Relaxed point defects in Pt7Au2 (P-31m)

Each is one defect in a periodic cell, named by the atoms that it adds and removes. Nearby atoms may have rearranged, and its site needn't be the most stable one. Unless it was free, the lattice is the bulk crystal's, which may come from another functional.

One Au vacancy (Au15Pt56), relaxed in r2SCAN+rVV10:
71
Lattice="4.8315 8.3683 0 4.8315 -8.3683 0 0 0 -13.8297" pbc="T T T"
Pt 4.064 -6.953 -11.573
Pt 6.405 -5.556 -11.573
Pt 4.025 -4.227 -11.573
Pt 1.628 -2.816 -11.523
Pt 6.446 -2.798 -11.526
Pt 4.044 -1.403 -11.529
Pt 8.872 -1.366 -11.523
Pt 1.601 0.001 -11.526
Pt 6.44 0.02 -11.529
Pt 4.01 1.383 -11.529
Pt 6.447 2.797 -11.526
Pt 3.995 4.183 -11.523
Pt 5.631 -6.981 -9.261
Pt 3.217 -5.57 -9.261
Pt 5.646 -4.185 -9.261
Pt 3.218 -2.803 -9.244
Pt 8.047 -2.797 -9.244
Pt 0.802 -1.387 -9.244
Pt 5.633 -1.382 -9.245
Pt 3.234 -0.003 -9.245
Pt 8.065 0.004 -9.244
Pt 5.628 1.385 -9.245
Pt 3.211 2.798 -9.244
Pt 5.646 4.183 -9.244
Pt 4.831 -8.365 -6.915
Au 4.831 -5.579 -6.915
Pt 2.419 -4.186 -6.915
Pt 7.244 -4.186 -6.915
Au 4.831 -2.794 -6.915
Au 2.415 -1.395 -6.915
Au 7.248 -1.395 -6.915
Pt 4.831 0 -6.915
Au 2.412 1.397 -6.915
Au 7.251 1.397 -6.915
Au 4.831 2.79 -6.915
Au 4.831 5.579 -6.915
Pt 4.032 -6.981 -4.569
Pt 6.446 -5.57 -4.569
Pt 4.017 -4.185 -4.569
Pt 1.616 -2.797 -4.586
Pt 6.445 -2.803 -4.586
Pt 4.03 -1.382 -4.585
Pt 8.861 -1.387 -4.586
Pt 1.598 0.004 -4.586
Pt 6.429 -0.003 -4.585
Pt 4.035 1.385 -4.585
Pt 6.452 2.798 -4.586
Pt 4.017 4.183 -4.586
Pt 5.599 -6.953 -2.257
Pt 3.258 -5.556 -2.257
Pt 5.638 -4.227 -2.257
Pt 3.217 -2.798 -2.303
Pt 8.035 -2.816 -2.307
Pt 0.791 -1.366 -2.307
Pt 5.619 -1.403 -2.301
Pt 3.223 0.02 -2.301
Pt 8.061 0.001 -2.303
Pt 5.653 1.383 -2.301
Pt 3.216 2.797 -2.303
Pt 5.668 4.183 -2.307
Pt 4.831 -8.315 0
Pt 2.461 -4.211 0
Pt 7.201 -4.211 0
Au 4.831 -2.888 0
Au 2.423 -1.391 0
Au 7.24 -1.391 0
Pt 4.831 0 0
Au 2.33 1.444 0
Au 7.333 1.444 0
Au 4.831 2.781 0
Au 4.831 5.579 0
